Relaxed surfaces of Si5Ge4O18 (C2)

Miller indices refer to the conventional cell with roughly a = 8.6 Å, b = 4.9 Å, c = 16.6 Å, beta = 90.2°. A slab's termination, or an adsorbate's site, needn't be the most stable one. Unless it was free, the lattice is the bulk crystal's, which may come from another functional.

A (001) slab (4 Ge, 18 O and 5 Si atoms), relaxed in r2SCAN:
27
Lattice="4.9348 0 0 -2.4674 4.2976 0 0 0 29.827" pbc="T T F"
O 0.197 2.143 7.915
O 3 0.633 8.02
O -2.035 3.803 8.161
Si -0.423 0.803 8.562
Ge -0.382 3.613 8.635
O -0.458 0.948 10.179
O -0.245 3.519 10.386
Si -0.67 2.179 11.209
O 2.721 2.383 11.653
O 0.166 1.87 12.556
Ge 1.816 1.971 13.072
O 2.427 0.475 13.69
O 1.9 3.133 14.361
Si 3.382 0 14.914
O -0.567 1.165 15.466
O -0.04 3.822 16.137
Ge -0.651 2.326 16.755
O 2.633 2.427 17.271
O 0.254 1.915 18.174
Si 1.797 2.118 18.618
O 2.222 0.778 19.441
O 2.009 3.35 19.648
Ge 2.085 0.685 21.193
Si 2.044 3.495 21.265
O 0.432 0.495 21.666
O 0.533 3.665 21.807
O 2.664 2.154 21.912
